Relaxed point defects in AuO (P21/c)

Each is one defect in a periodic cell, named by the atoms that it adds and removes. Nearby atoms may have rearranged, and its site needn't be the most stable one. Unless it was free, the lattice is the bulk crystal's, which may come from another functional.

One O vacancy (Au32O31), relaxed in r2SCAN:
63
Lattice="3.5205 0 -10.717 7.6551 -7.5653 -5.5803 -7.6551 -7.5653 5.5803" pbc="T T T"
O 5.959 -2.956 -12.471
O 7.961 -8.641 -11.929
Au 6.469 -9.447 -10.847
Au 6.471 -5.694 -10.825
O 4.974 -10.239 -9.766
O 4.974 -6.536 -9.779
O 4.98 -2.789 -9.784
O 7.094 -8.455 -9.217
O 1.152 -8.423 -8.985
O 1.167 -4.661 -8.991
O 1.316 -12.456 -8.846
Au 5.568 -11.313 -8.175
Au 5.596 -7.567 -8.168
Au 5.583 -3.78 -8.144
Au 2.69 -1.81 -8.065
Au 2.613 -9.453 -8.031
Au 2.646 -5.651 -8.039
Au -0.181 -11.454 -7.904
Au 3.004 -13.582 -7.682
O 4.088 -10.476 -7.092
O 4.142 -6.654 -7.092
O 4.111 -2.894 -7.094
O 6.194 -8.616 -6.565
O 0.363 -12.456 -6.265
O 0.279 -8.559 -6.301
O 0.294 -4.814 -6.317
Au 7.629 -7.537 -5.633
Au 4.71 -9.447 -5.483
Au 1.764 -7.546 -5.355
Au 4.788 -5.708 -5.425
Au 1.778 -0.048 -5.411
Au 1.792 -11.372 -5.327
Au -1.208 -5.645 -5.258
Au 1.808 -3.859 -5.349
Au -1.192 -9.454 -5.246
O 3.236 -10.294 -4.401
O 3.26 -6.542 -4.407
O 3.329 -2.902 -4.396
O -2.78 -6.406 -4.243
O 5.317 -8.394 -3.88
O -0.6 -12.215 -3.634
O -0.683 -8.392 -3.618
O -0.6 -4.623 -3.641
Au 3.83 -11.337 -2.793
Au 3.827 -7.576 -2.798
Au 0.869 -13.232 -2.682
Au 0.805 -9.406 -2.683
Au 0.859 -5.678 -2.675
Au 0.941 -1.937 -2.708
Au -2.304 -7.394 -2.551
O 2.324 -10.441 -1.757
O 2.343 -6.718 -1.728
O -1.632 -8.412 -0.953
O -1.53 -4.79 -0.991
O -1.442 -12.344 -0.927
Au -0.021 -11.26 0.012
Au -0.088 -7.474 -0.016
Au -3.059 -5.664 0.001
Au -0.03 -3.802 -0.021
Au -2.958 -9.455 0.12
O -4.468 -6.552 1.148
Au -3.846 -7.555 2.783
O -5.32 -6.688 3.85
